Relaxed point defects in SrSnO3 (Pnma)

Each is one defect in a periodic cell, named by the atoms that it adds and removes. Nearby atoms may have rearranged, and its site needn't be the most stable one. Unless it was free, the lattice is the bulk crystal's, which may come from another functional.

One interstitial Sn atom (O48Sn17Sr16, charge +3, atomic moments summing to 0.9 μB), loosely relaxed in r2SCAN:
81
Lattice="0 0 11.4397 -5.7298 -8.0887 5.7199 5.7298 -8.0887 5.7199" pbc="T T T"
O 0.027 -2.022 2.671
O 1.615 -4.16 4.053
O -1.198 -4.175 4.489
Sr 0.716 -2.022 4.864
Sn -2.851 -8.064 5.715
Sn 2.826 -8.069 5.732
Sr 0.083 -6.069 5.673
Sn 2.879 -4.073 5.732
O -2.84 -6.028 6.093
O 2.623 -6.036 6.091
O -4.519 -8.189 6.868
O 1.231 -8.406 6.979
O 1.077 -3.626 6.964
Sn -0.831 -2.021 7.011
O -1.609 -8.336 7.315
O 4.019 -8.243 7.366
O -1.745 -3.779 7.548
O -0.067 -6.101 8.172
Sr -2.851 -10.112 8.388
Sr 2.734 -10.111 8.54
Sn -0.003 -12.117 8.584
Sn -0.003 -8.103 8.583
Sr -2.767 -6.114 8.634
Sr 3.014 -6.113 8.592
Sn 0.029 -4.198 8.728
O -0.008 -10.11 8.967
O -0.099 -2.022 8.953
O 1.62 -12.36 9.836
O -4.111 -7.974 9.77
O 1.622 -7.862 9.833
O 1.692 -4.34 9.791
O -1.266 -12.453 10.187
O 4.533 -7.957 10.21
O -1.264 -7.77 10.19
O -1.234 -4.425 10.283
O -2.692 -10.111 11.057
O 3.074 -10.11 11.304
Sn 2.847 -12.147 11.433
Sn 2.846 -8.074 11.433
Sn 2.879 -4.068 11.435
Sr 0.174 -14.081 11.47
Sr -0.171 -10.11 11.467
Sn -2.85 -8.06 11.452
Sr 0.175 -6.139 11.47
Sr -0.152 -2.022 11.527
O -3.108 -6.096 11.81
O 2.891 -6.104 11.813
O 1.214 -3.942 12.591
O 1.211 -11.856 12.683
O -4.654 -8.506 12.681
O 1.209 -8.363 12.68
O -1.682 -11.882 13.075
O -1.684 -8.338 13.078
O -1.709 -3.89 13.084
O 3.983 -8.353 13.27
O -0.078 -14.124 13.971
O -0.079 -6.098 13.97
Sn -0.031 -16.115 14.191
Sn -0.032 -4.107 14.192
Sn -0.051 -12.132 14.303
Sr -2.999 -10.111 14.321
Sn -0.051 -8.089 14.304
Sr -2.716 -6.018 14.312
Sr 2.963 -6.017 14.354
Sr 2.41 -10.11 14.467
O -0.06 -10.11 14.67
O 1.599 -12.356 15.538
O 1.601 -7.865 15.535
O -4.035 -7.794 15.507
O -1.261 -12.406 15.913
O -1.259 -7.817 15.916
O 4.498 -7.709 16.005
O 2.987 -10.11 16.85
O -2.874 -10.11 16.869
Sr 0.081 -14.152 17.114
Sn 2.826 -12.151 17.171
Sr -0.176 -10.11 17.211
O 1.233 -11.814 18.421
O -1.606 -11.885 18.752
O -0.067 -14.12 19.612
Sn 0.029 -16.023 20.168

O in place of one Sr atom (O49Sn16Sr15, charge -2), loosely relaxed in r2SCAN:
80
Lattice="0 0 11.4397 -5.7298 -8.0887 5.7199 5.7298 -8.0887 5.7199" pbc="T T T"
Sn -0.016 -4.056 2.884
O 0.028 -2.026 3.291
O 1.608 -4.367 4.138
O -1.209 -4.39 4.498
Sr 0.185 -6.102 5.692
Sn -2.816 -4.052 5.698
Sr -0.113 -2.043 5.786
O -2.918 -6.095 6.105
O 2.827 -6.09 6.07
O -4.48 -8.431 6.968
O 1.274 -8.335 6.987
O 1.319 -3.821 7.028
O -1.593 -8.393 7.337
O 4.14 -8.398 7.312
O -1.562 -3.783 7.321
O -0.063 -6.09 8.205
Sr -3.069 -10.068 8.576
Sr 2.744 -10.113 8.563
Sn 0.006 -8.118 8.602
Sr -2.685 -6.104 8.622
Sr 2.967 -6.142 8.589
Sn 0.026 -4.07 8.623
O 0.107 -10.127 8.962
O 0.101 -2.055 8.986
O -4.034 -7.898 9.747
O 1.68 -12.414 9.802
O 1.582 -7.821 9.874
O 1.582 -4.401 9.94
O 4.373 -7.777 10.083
O -1.175 -12.42 10.244
O -1.263 -7.848 10.19
O -1.261 -4.33 10.202
O -2.821 -10.122 11.038
O 3.034 -10.112 11.051
Sr 0.201 -14.209 11.293
Sn -2.824 -12.14 11.426
Sr -0.172 -10.093 11.441
Sn -2.917 -8.084 11.445
Sr 0.067 -6.101 11.436
Sn 2.907 -8.064 11.459
Sr -0.203 -2.044 11.482
Sn 2.807 -4.113 11.612
O -2.758 -6.091 11.839
O 2.577 -6.111 11.969
O 1.314 -11.792 12.602
O 1.291 -8.466 12.708
O 1.182 -3.697 12.737
O -4.387 -8.532 12.761
O -1.508 -11.796 12.929
O -1.588 -8.406 13.038
O 4.15 -8.422 13.058
O -1.631 -3.783 13.062
O 0.023 -14.176 13.769
O -0.094 -6.094 13.947
Sn 0.136 -12.176 14.171
Sn 0.005 -16.144 14.337
Sr -2.923 -10.193 14.312
Sr 2.762 -10.131 14.276
Sn -5.684 -8.113 14.261
Sn 0.026 -8.127 14.288
Sr -2.719 -6.107 14.327
Sr 3.105 -6.097 14.392
O 0.123 -10.143 14.685
O -1.506 -12.323 15.297
O 1.737 -12.35 15.41
O -4.07 -7.869 15.555
O 1.623 -7.817 15.565
O -1.219 -7.871 15.932
O 4.5 -7.893 15.899
O -0.997 -12.473 16.716
O -2.741 -10.184 16.837
O 2.912 -10.14 16.788
Sn 2.793 -12.191 17.163
Sr -0.111 -10.11 17.183
Sn -2.856 -8.143 17.176
Sn 2.889 -8.121 17.157
O 1.296 -11.74 18.469
O -1.78 -11.92 19.053
O 0.004 -14.19 19.835
Sn 0.011 -12.167 19.996

O in place of one Sr atom (O49Sn16Sr15, charge -4), loosely relaxed in r2SCAN:
80
Lattice="0 0 11.4397 -5.7298 -8.0887 5.7199 5.7298 -8.0887 5.7199" pbc="T T T"
O -0.013 -2.046 3.233
O 1.583 -4.298 4.111
O -1.278 -4.363 4.501
Sr 0.162 -6.07 5.662
Sn 2.833 -4.02 5.73
Sr -0.124 -1.972 5.727
O -3.002 -6.069 6.081
O 2.769 -6.069 6.071
O -4.593 -8.4 6.867
O 1.177 -8.331 6.962
O 1.181 -3.808 6.965
O -1.661 -8.448 7.323
O 4.085 -8.299 7.347
O -1.661 -3.693 7.322
O -0.214 -6.069 8.135
Sr 2.693 -10.088 8.5
Sr -3.016 -10.181 8.633
Sn -5.714 -8.08 8.603
Sn -0.074 -8.073 8.589
Sr -2.905 -6.066 8.642
Sr 3.096 -6.069 8.633
Sn -0.072 -4.065 8.59
O 0.031 -10.101 8.974
O 0.029 -2.036 8.972
O -3.974 -8.199 9.595
O 1.597 -12.393 9.828
O 1.576 -7.763 9.808
O 1.573 -4.376 9.812
O 4.404 -7.849 10.105
O -1.302 -12.365 10.164
O -1.292 -7.788 10.208
O -1.295 -4.35 10.204
O -4.052 -6.067 10.873
O 2.949 -10.092 11.012
O -2.844 -10.105 11.151
Sr 0.108 -14.159 11.338
Sn 2.879 -8.068 11.421
Sr 0.146 -6.068 11.433
Sn 2.88 -4.07 11.42
Sn 2.816 -12.092 11.458
Sr -0.302 -10.041 11.485
Sn -3.024 -7.75 11.456
Sn -3.023 -4.386 11.457
Sr -0.298 -2.096 11.484
O 2.687 -6.069 11.848
O -2.103 -6.067 12.314
O 1.14 -11.823 12.59
O 1.25 -8.383 12.678
O 1.254 -3.753 12.683
O -4.43 -8.48 12.77
O 4.102 -8.395 13.039
O -1.641 -11.925 13.062
O -1.63 -8.491 13.059
O -1.626 -3.642 13.056
O 0.018 -14.157 13.842
O 0.094 -6.069 14.04
Sr -3.036 -10.138 14.22
Sn 0.015 -12.145 14.322
Sn -0.054 -8.098 14.277
Sn 5.719 -8.077 14.261
Sr 2.978 -6.068 14.325
Sn -0.055 -4.039 14.278
Sr 2.716 -10.047 14.354
Sr -2.7 -6.07 14.535
O -0.014 -10.09 14.67
O 1.75 -12.025 15.32
O -4.131 -7.836 15.546
O 1.586 -7.841 15.548
O -1.328 -12.375 15.822
O 4.43 -7.864 15.887
O -1.276 -7.776 15.942
O -2.785 -10.135 16.733
O 2.888 -10.123 16.873
Sr -0.123 -10.168 17.165
Sn -2.913 -8.135 17.179
Sn 2.833 -8.118 17.17
O 1.3 -11.747 18.492
O -1.624 -11.83 18.756
O -0.124 -14.158 19.856
Sn -0.01 -12.149 19.982

O in place of one Sr atom (O49Sn16Sr15, charge -1, atomic moments summing to 0.9 μB), loosely relaxed in r2SCAN:
80
Lattice="0 0 11.4397 -5.7298 -8.0887 5.7199 5.7298 -8.0887 5.7199" pbc="T T T"
Sn -0.025 -4.048 2.886
O 0.008 -2.015 3.29
O 1.622 -4.331 4.115
O -1.207 -4.389 4.499
Sr 0.166 -6.094 5.688
Sn -2.805 -4.051 5.692
Sr -0.116 -2.018 5.779
O 2.819 -6.083 6.035
O -2.934 -6.096 6.087
O -4.46 -8.454 6.966
O 1.287 -8.318 7.001
O 1.299 -3.817 7.015
O -1.587 -8.398 7.324
O 4.144 -8.371 7.307
O -1.577 -3.792 7.332
O -0.058 -6.085 8.22
Sr 2.926 -6.169 8.537
Sr -3.053 -10.073 8.611
Sr 2.758 -10.108 8.565
Sn -0.004 -8.108 8.601
Sr -2.697 -6.113 8.616
Sn 0.018 -4.064 8.618
O 0.105 -10.121 8.937
O 0.08 -2.046 8.962
O 1.679 -12.398 9.796
O -4.049 -7.909 9.75
O 1.562 -7.822 9.887
O 1.654 -4.367 9.886
O 4.358 -7.728 10.078
O -1.198 -12.381 10.228
O -1.285 -7.856 10.177
O -1.237 -4.321 10.221
O -2.808 -10.116 11.092
O 3.052 -10.103 11.05
Sr 0.199 -14.206 11.286
Sn -2.835 -12.134 11.441
Sr -0.18 -10.076 11.42
Sn -2.927 -8.068 11.443
Sr 0.037 -6.128 11.445
Sn 2.898 -8.061 11.453
Sr -0.234 -2.017 11.475
Sn 2.747 -4.097 11.616
O -2.762 -6.085 11.828
O 2.552 -6.084 11.959
O 1.309 -11.759 12.562
O 1.292 -8.476 12.72
O 1.166 -3.647 12.737
O -4.391 -8.5 12.77
O -1.559 -11.859 13.039
O -1.58 -8.39 13.027
O 4.135 -8.389 13.055
O -1.637 -3.785 13.067
O 0.038 -14.166 13.766
O -0.073 -6.09 13.953
Sn 0.171 -12.162 14.134
Sn 0.003 -16.145 14.336
Sr -2.973 -10.141 14.268
Sr 2.782 -10.111 14.279
Sn -5.7 -8.096 14.261
Sn 0.016 -8.131 14.294
Sr -2.728 -6.102 14.319
Sr 3.086 -6.095 14.402
O 0.057 -10.175 14.71
O 1.736 -12.345 15.405
O -1.318 -12.571 15.535
O -4.08 -7.899 15.556
O 1.609 -7.838 15.565
O -1.231 -7.864 15.924
O 4.487 -7.884 15.892
O -0.882 -12.779 16.791
O -2.649 -10.232 16.781
O 2.911 -10.136 16.8
Sn 2.802 -12.189 17.161
Sr -0.077 -10.083 17.223
Sn -2.849 -8.15 17.168
Sn 2.884 -8.115 17.151
O 1.294 -11.749 18.456
O -1.723 -11.857 18.94
O -0.027 -14.173 19.842
Sn 0.026 -12.158 19.996

O in place of one Sr atom (O49Sn16Sr15, charge -3, atomic moments summing to 0.9 μB), loosely relaxed in r2SCAN:
80
Lattice="0 0 11.4397 -5.7298 -8.0887 5.7199 5.7298 -8.0887 5.7199" pbc="T T T"
O -0.004 -2.046 3.238
O 1.582 -4.324 4.101
O -1.288 -4.357 4.482
Sr 0.149 -6.069 5.667
Sn 2.831 -4.028 5.72
Sr -0.156 -1.984 5.736
O -2.994 -6.069 6.086
O 2.769 -6.068 6.085
O -4.575 -8.395 6.894
O 1.182 -8.337 6.95
O 1.185 -3.799 6.953
O -1.659 -8.43 7.323
O 4.083 -8.308 7.335
O -1.658 -3.709 7.321
O -0.206 -6.069 8.149
Sr 2.701 -10.075 8.528
Sr -3.037 -10.162 8.599
Sn -5.728 -8.085 8.6
Sn -0.061 -8.08 8.583
Sr -2.863 -6.067 8.648
Sr 3.085 -6.069 8.636
Sn -0.061 -4.058 8.583
O 0.034 -10.102 8.971
O 0.032 -2.035 8.97
O -3.995 -8.137 9.628
O 1.59 -12.385 9.837
O 1.577 -7.773 9.807
O 1.575 -4.366 9.811
O 4.402 -7.858 10.11
O -1.298 -12.371 10.168
O -1.29 -7.797 10.201
O -1.293 -4.342 10.197
O 2.933 -10.093 11.036
O -2.832 -10.103 11.113
O -3.944 -6.07 11.073
Sr 0.103 -14.158 11.349
Sn 2.873 -8.06 11.428
Sr 0.142 -6.068 11.408
Sn 2.873 -4.078 11.428
Sn 2.818 -12.101 11.457
Sr -0.255 -10.075 11.472
Sn -2.974 -7.941 11.451
Sn -2.973 -4.197 11.454
Sr -0.254 -2.062 11.473
O 2.677 -6.069 11.851
O -2.202 -6.067 12.217
O 1.158 -11.829 12.618
O 1.241 -8.388 12.678
O 1.245 -3.749 12.682
O -4.429 -8.504 12.769
O -1.626 -8.49 13.039
O 4.095 -8.39 13.045
O -1.624 -3.645 13.037
O -1.644 -11.916 13.052
O 0.03 -14.157 13.878
O -0.022 -6.069 13.975
Sr -3.03 -10.15 14.247
Sn 0.002 -12.141 14.32
Sr 2.694 -10.065 14.321
Sn -0.049 -8.097 14.276
Sn 5.718 -8.079 14.259
Sr 3.007 -6.069 14.321
Sn -0.049 -4.04 14.276
Sr -2.742 -6.069 14.51
O -0.005 -10.091 14.677
O 1.731 -12.087 15.353
O 1.584 -7.815 15.538
O -4.138 -7.843 15.554
O -1.33 -12.369 15.828
O 4.435 -7.856 15.891
O -1.287 -7.781 15.924
O -2.798 -10.135 16.756
O 2.899 -10.122 16.834
Sr -0.155 -10.154 17.175
Sn -2.912 -8.126 17.177
Sn 2.832 -8.109 17.16
O 1.303 -11.722 18.493
O -1.631 -11.836 18.762
O -0.095 -14.157 19.849
Sn -0.012 -12.146 19.98

O in place of one Sn atom (O49Sn15Sr16, charge +2, atomic moments summing to 1.7 μB), loosely relaxed in r2SCAN:
80
Lattice="0 0 11.4397 -5.7298 -8.0887 5.7199 5.7298 -8.0887 5.7199" pbc="T T T"
O -0.183 -1.786 3.187
O 1.544 -4.249 4.078
O -1.255 -4.298 4.39
Sr 0.078 -5.996 5.746
Sn 2.858 -4.075 5.707
Sr -0.096 -1.959 5.78
O 2.781 -6.108 6.132
O -2.905 -6.045 6.099
O -4.415 -8.393 6.861
O 1.339 -8.405 6.977
O 1.266 -3.778 6.959
O -1.555 -8.359 7.289
O -1.559 -3.763 7.271
O 4.286 -8.535 7.613
O -0.064 -6.072 8.252
Sr 2.617 -10.232 8.564
Sr -3.093 -9.967 8.553
O 5.216 -8.597 8.58
Sn 0.026 -8.101 8.571
Sr -2.749 -6.125 8.626
Sn 0.007 -4.044 8.564
Sr 3.061 -6.062 8.665
O 0.077 -10.136 8.907
O 0.075 -2.013 8.908
O 1.592 -12.412 9.842
O 1.65 -7.86 9.794
O 1.614 -4.296 9.843
O -4.053 -7.822 9.877
O -1.274 -12.472 10.193
O -1.195 -7.887 10.191
O -1.247 -4.247 10.17
O 4.387 -7.574 10.346
O 3.043 -10.103 11.018
O -2.806 -10.154 11.086
Sr 0.112 -6.076 11.285
Sr 0.192 -14.18 11.422
Sn 2.873 -12.116 11.431
Sr -0.194 -10.156 11.418
Sn -2.833 -8.1 11.436
Sn -2.843 -4.035 11.439
Sr -0.14 -2.04 11.399
Sn 2.782 -8.13 11.494
O 2.736 -6.07 11.795
O -2.818 -6.049 11.802
O 1.286 -11.788 12.711
O 1.194 -8.475 12.66
O -4.458 -8.313 12.725
O 1.244 -3.675 12.73
O -1.586 -3.688 13.026
O -1.59 -11.947 13.063
O -1.637 -8.465 13.054
O 4.063 -8.364 13.102
O -0.129 -6.13 13.756
O -0.13 -14.051 13.878
Sr -3.048 -10.142 14.248
Sn -0.03 -4.206 14.218
Sn 0.026 -12.041 14.341
Sr 2.758 -10.166 14.256
Sn -0.027 -8.106 14.254
Sn 5.704 -8.082 14.303
Sr -2.797 -6.092 14.278
Sr 3.043 -6.002 14.28
O 0.105 -10.075 14.776
O 1.585 -7.684 15.441
O 1.64 -12.418 15.553
O -4.151 -7.802 15.575
O -1.232 -7.715 15.861
O -1.224 -12.381 15.953
O 4.496 -7.837 16.003
O -2.808 -10.085 16.772
O 2.958 -10.067 16.808
Sn 2.745 -8.058 17.004
Sr 0.277 -14.175 17.072
Sn -2.778 -8.05 17.103
Sn -2.864 -12.114 17.168
Sr -0.175 -10.157 17.264
O 1.266 -11.899 18.417
O -1.662 -11.83 18.802
O -0.089 -14.164 19.636
Sn -0.033 -12.157 20.018

O in place of one Sn atom (O49Sn15Sr16, charge -2), loosely relaxed in r2SCAN:
80
Lattice="0 0 11.4397 -5.7298 -8.0887 5.7199 5.7298 -8.0887 5.7199" pbc="T T T"
O -0.034 -2.16 3.066
O 1.605 -4.345 4.099
O -1.313 -4.426 4.438
Sr -0.037 -1.723 5.44
Sn -2.813 -8.028 5.71
Sr 0.153 -5.999 5.732
Sn 2.851 -4.057 5.741
Sn -2.833 -4.043 5.753
O 2.729 -6.041 6.092
O -2.931 -6.044 6.172
O 1.01 -8.265 6.804
O -4.676 -8.053 6.876
O 1.206 -3.663 6.944
O 3.881 -8.382 7.254
O -1.769 -8.362 7.442
O -1.63 -3.81 7.392
O -4.902 -7.279 8.105
O -0.102 -6.069 8.226
Sr -3.275 -10.023 8.611
Sn 0.004 -8.1 8.568
Sr 3.223 -6.327 8.61
Sn 0.014 -4.028 8.595
Sn -0.008 -0.051 8.635
Sr 2.989 -10.036 8.68
Sr -2.647 -6.161 8.722
O 0.191 -10.12 8.872
O 0.074 -2.042 9.145
O 1.613 -7.855 9.816
O 1.697 -4.387 9.753
O 1.59 -12.405 9.859
O -4.071 -8.005 10.083
O -1.255 -12.401 10.167
O -1.265 -4.368 10.188
O -1.156 -7.875 10.252
O 4.395 -7.802 10.313
O -2.694 -10.174 11.089
O 2.979 -10.129 11.149
Sr 0.147 -14.117 11.228
Sr -0.101 -10.138 11.375
Sr 0.172 -6.046 11.356
Sn 2.843 -4.06 11.435
Sn -2.778 -8.138 11.533
Sn 2.856 -8.073 11.499
O -2.86 -6.099 11.839
Sr -0.329 -1.894 11.762
O 2.696 -6.05 11.916
O 1.186 -3.778 12.601
O 1.258 -11.784 12.704
O 1.228 -8.436 12.687
O -4.413 -8.417 12.838
O -1.708 -3.812 13.041
O -1.59 -11.923 13.09
O -1.595 -8.49 13.128
O 4.096 -8.352 13.145
O -0.095 -14.183 13.63
O -0.133 -6.104 13.847
Sr 2.747 -10.122 14.227
Sn 0.031 -12.095 14.308
Sr -3.063 -10.179 14.298
Sn 0.012 -8.099 14.31
Sr -2.756 -6.037 14.317
Sn -0.029 -4.112 14.269
Sr 3.074 -6.035 14.363
O 0.101 -10.112 14.783
O 1.593 -12.583 15.517
O 1.633 -7.742 15.477
O -4.113 -7.767 15.605
O -1.211 -12.475 15.924
O -1.216 -7.765 15.936
O 4.45 -7.794 15.919
O 2.793 -10.161 16.699
O -2.827 -10.071 16.826
Sr 0.214 -14.319 17.062
Sn 2.837 -12.165 17.138
Sn 2.759 -8.099 17.127
Sr -0.195 -10.168 17.261
O 1.17 -11.97 18.32
O -1.677 -11.808 18.8
O -0.043 -14.171 19.666
Sn 0 -12.127 19.981

O in place of one Sn atom (O49Sn15Sr16, charge -4), loosely relaxed in r2SCAN:
80
Lattice="0 0 11.4397 -5.7298 -8.0887 5.7199 5.7298 -8.0887 5.7199" pbc="T T T"
O -0.04 -2.181 3.08
O 1.602 -4.435 4.121
O -1.313 -4.38 4.419
Sr -0.05 -1.756 5.429
Sn 2.856 -4.081 5.743
Sr 0.073 -5.968 5.803
Sn -2.838 -4.046 5.772
O -2.861 -6.043 6.099
O 2.747 -6.062 6.183
O 0.996 -8.231 6.736
O -4.256 -8.319 6.874
O 1.19 -3.695 6.93
O 3.54 -8.506 7.366
O -1.602 -8.418 7.375
O 4.837 -7.85 7.413
O -1.596 -3.776 7.373
O -0.197 -6.06 8.288
Sr -3.301 -9.912 8.514
Sn 0.027 -8.09 8.557
Sr -3.016 -6.287 8.569
Sn 0.009 -4.026 8.615
Sn -0.007 -0.011 8.63
Sr 2.853 -10.267 8.747
Sr 3.451 -6.321 8.688
O 0.226 -10.133 8.906
O 0.078 -2.011 9.12
O 1.727 -4.384 9.725
O 1.644 -7.823 9.797
O 1.619 -12.393 9.858
O -4.064 -7.979 9.994
O -1.206 -12.49 10.242
O -1.134 -7.948 10.268
O -1.173 -4.266 10.259
O 4.434 -7.813 10.414
O -2.767 -10.189 11.04
O 3.007 -10.123 11.156
Sr 0.171 -6.055 11.278
Sr -0.161 -10.165 11.392
Sn -2.826 -4.032 11.428
Sn -2.801 -8.137 11.481
Sn 2.847 -8.075 11.519
Sr 0.201 -14.296 11.644
O -2.842 -6.091 11.801
O 2.663 -6.041 11.906
Sr -0.254 -1.774 11.864
O 1.186 -8.44 12.641
O 1.238 -3.724 12.606
O 1.29 -11.708 12.702
O -4.463 -8.413 12.757
O -1.598 -11.816 13.068
O -1.626 -8.494 13.096
O -1.673 -3.817 13.056
O 4.025 -8.323 13.229
O -0.143 -6.089 13.766
O 0.209 -13.954 14.078
Sr -3.11 -10.165 14.238
Sn 0.038 -12.038 14.337
Sr 2.752 -10.159 14.254
Sn -0.01 -8.076 14.267
Sr -2.761 -6.024 14.307
Sr 3.123 -6.008 14.325
Sn 0.01 -4.123 14.261
O 0.125 -10.06 14.792
O 1.629 -7.674 15.389
O -4.07 -7.767 15.494
O 1.716 -12.341 15.557
O -1.213 -7.678 15.872
O -1.173 -12.436 16.01
O 4.462 -7.751 15.983
O -2.62 -10.135 16.659
O 2.819 -10.082 16.726
Sr 0.289 -14.285 16.913
Sn 2.696 -8.049 17.039
Sn -2.86 -12.132 17.143
Sn -2.771 -8.106 17.089
Sr -0.145 -10.213 17.289
O 1.268 -11.929 18.422
O -1.67 -11.813 18.85
O -0.049 -14.168 19.565
Sn 0 -12.162 20.029

O in place of one Sn atom (O49Sn15Sr16, charge -6), loosely relaxed in r2SCAN:
80
Lattice="0 0 11.4397 -5.7298 -8.0887 5.7199 5.7298 -8.0887 5.7199" pbc="T T T"
O -0.232 -2.372 3.267
O 1.595 -4.567 4.153
O -1.333 -4.583 4.455
Sr -0.13 -1.693 5.484
Sn -2.866 -4.045 5.721
Sn 2.864 -4.044 5.72
Sr 0.158 -5.989 5.83
O -3.048 -6.074 6.069
O 2.849 -6.027 6.216
O -4.467 -8.512 6.384
O 1.01 -8.222 6.806
O 1.176 -3.685 6.906
O 3.873 -8.51 7.139
O -1.723 -8.317 7.393
O -1.631 -3.837 7.356
O -0.221 -6.052 8.321
Sr -3.838 -9.497 8.47
Sr -2.936 -6.062 8.529
Sr 2.936 -10.114 8.632
Sn 0 -8.089 8.578
Sn 0.011 -4.027 8.575
Sn 0 0.001 8.581
Sr 3.833 -6.682 8.689
O 0.22 -10.125 8.84
O 0.034 -2.011 9.031
O 1.63 -12.34 9.804
O 1.72 -7.861 9.767
O 1.652 -4.307 9.779
O -3.879 -7.67 10.021
O -1.235 -4.208 10.201
O -1.176 -12.493 10.255
O -1.013 -7.954 10.35
O 4.467 -7.673 10.77
O -2.85 -10.151 10.943
O 3.046 -10.104 11.093
Sr -0.159 -10.187 11.331
Sr 0.142 -5.975 11.257
Sn 2.864 -4.043 11.44
Sn -2.734 -8.12 11.51
Sn 2.775 -8.053 11.585
Sr -0.377 -1.97 11.635
Sr 0.13 -14.493 11.685
O -2.726 -6.059 11.867
O 2.51 -6.02 11.986
O 1.2 -3.684 12.62
O 1.33 -11.594 12.704
O 1.155 -8.519 12.675
O -4.48 -8.399 12.692
O -1.597 -11.612 13.007
O -1.663 -3.822 13.036
O -1.625 -8.531 13.145
O 3.943 -8.348 13.313
O -0.157 -6.14 13.722
O 0.23 -13.803 13.9
Sr -3.158 -10.156 14.245
O 0 -16.174 14.291
Sn -0.022 -11.951 14.308
Sr 2.754 -10.193 14.287
Sn 0 -8.087 14.299
Sr -2.757 -5.984 14.31
Sn 0.022 -4.222 14.293
Sr 3.157 -6.019 14.354
O 0.155 -10.034 14.877
O -3.942 -7.827 15.285
O 1.625 -7.645 15.453
O 1.663 -12.354 15.564
O 4.479 -7.779 15.908
O -1.155 -7.656 15.924
O -1.202 -12.492 15.98
O -2.507 -10.157 16.613
O 2.724 -10.118 16.729
Sr 0.373 -14.208 16.964
Sn -2.775 -8.124 17.013
Sn 2.731 -8.058 17.09
Sn 2.864 -12.132 17.16
Sr -0.139 -10.203 17.342
O 1.235 -11.969 18.399
O -1.653 -11.868 18.821
O -0.036 -14.166 19.567
Sn -0.012 -12.151 20.025

O in place of one Sn atom (O49Sn15Sr16, charge +3, atomic moments summing to 0.9 μB), relaxed in r2SCAN:
80
Lattice="0 0 11.4397 -5.7298 -8.0887 5.7199 5.7298 -8.0887 5.7199" pbc="T T T"
O -0.371 -0.569 2.815
O 0.008 -1.808 3.288
O 1.543 -4.246 4.102
O -1.263 -4.306 4.411
Sr 0.115 -6.004 5.728
Sn 2.855 -4.066 5.709
Sr -0.123 -2.06 5.844
O 2.818 -6.109 6.114
O -3.002 -6.042 6.075
O -4.312 -8.616 6.832
O 1.416 -8.407 7.036
O 1.277 -3.816 6.982
O -1.516 -8.313 7.227
O -1.576 -3.81 7.286
O 4.41 -8.716 7.592
O -0.041 -6.073 8.245
Sr 2.59 -10.215 8.568
Sr -2.983 -10.017 8.558
Sn 0.009 -8.092 8.554
Sr -2.683 -6 8.553
Sn 0.009 -4.053 8.575
Sr 2.977 -6.066 8.655
O 0.003 -10.113 8.903
O 0.079 -2.02 8.855
O 1.573 -12.347 9.842
O -3.869 -7.827 9.757
O 1.542 -7.861 9.875
O 1.594 -4.287 9.86
O -1.378 -7.827 10.102
O -1.287 -12.438 10.182
O -1.269 -4.281 10.164
O 4.322 -7.498 10.317
O 3.074 -10.09 11.023
O -2.825 -10.133 11.124
Sr 0.097 -6.083 11.313
Sr 0.145 -14.141 11.374
Sn 2.856 -12.105 11.428
Sr -0.191 -10.167 11.424
Sn -2.856 -4.041 11.446
Sr -0.134 -2.086 11.361
Sn -2.849 -8.103 11.532
Sn 2.779 -8.134 11.516
Sn 2.855 -4.03 11.452
O -2.865 -6.061 11.84
O 2.767 -6.075 11.77
O -4.568 -8.289 12.605
O 1.297 -11.762 12.728
O 1.177 -8.463 12.665
O 1.248 -3.726 12.727
O -1.573 -11.925 13.042
O -1.596 -3.695 13.043
O -1.629 -8.467 13.081
O 4.03 -8.345 13.144
O -0.256 -13.993 13.809
O -0.11 -6.114 13.785
Sn -0.024 -4.171 14.237
Sn 0.021 -12.027 14.349
Sr -3.04 -10.157 14.279
Sr 2.751 -10.165 14.273
Sn -0.012 -8.094 14.274
Sn 5.708 -8.076 14.293
Sr -2.765 -6.027 14.321
Sr 3.01 -5.995 14.272
O 0.104 -10.066 14.787
O -4.093 -7.808 15.47
O 1.599 -7.692 15.465
O 1.612 -12.464 15.567
O -1.253 -12.332 15.945
O -1.214 -7.702 15.869
O 4.543 -7.881 16.039
O -2.857 -10.073 16.807
O 2.949 -10.084 16.802
Sn 2.775 -8.071 17.014
Sr 0.219 -14.109 17.132
Sn -2.786 -8.021 17.058
Sr -0.161 -10.124 17.264
O 1.256 -11.887 18.422
O -1.65 -11.844 18.777
O -0.112 -14.151 19.66
Sn -0.044 -12.14 20.013
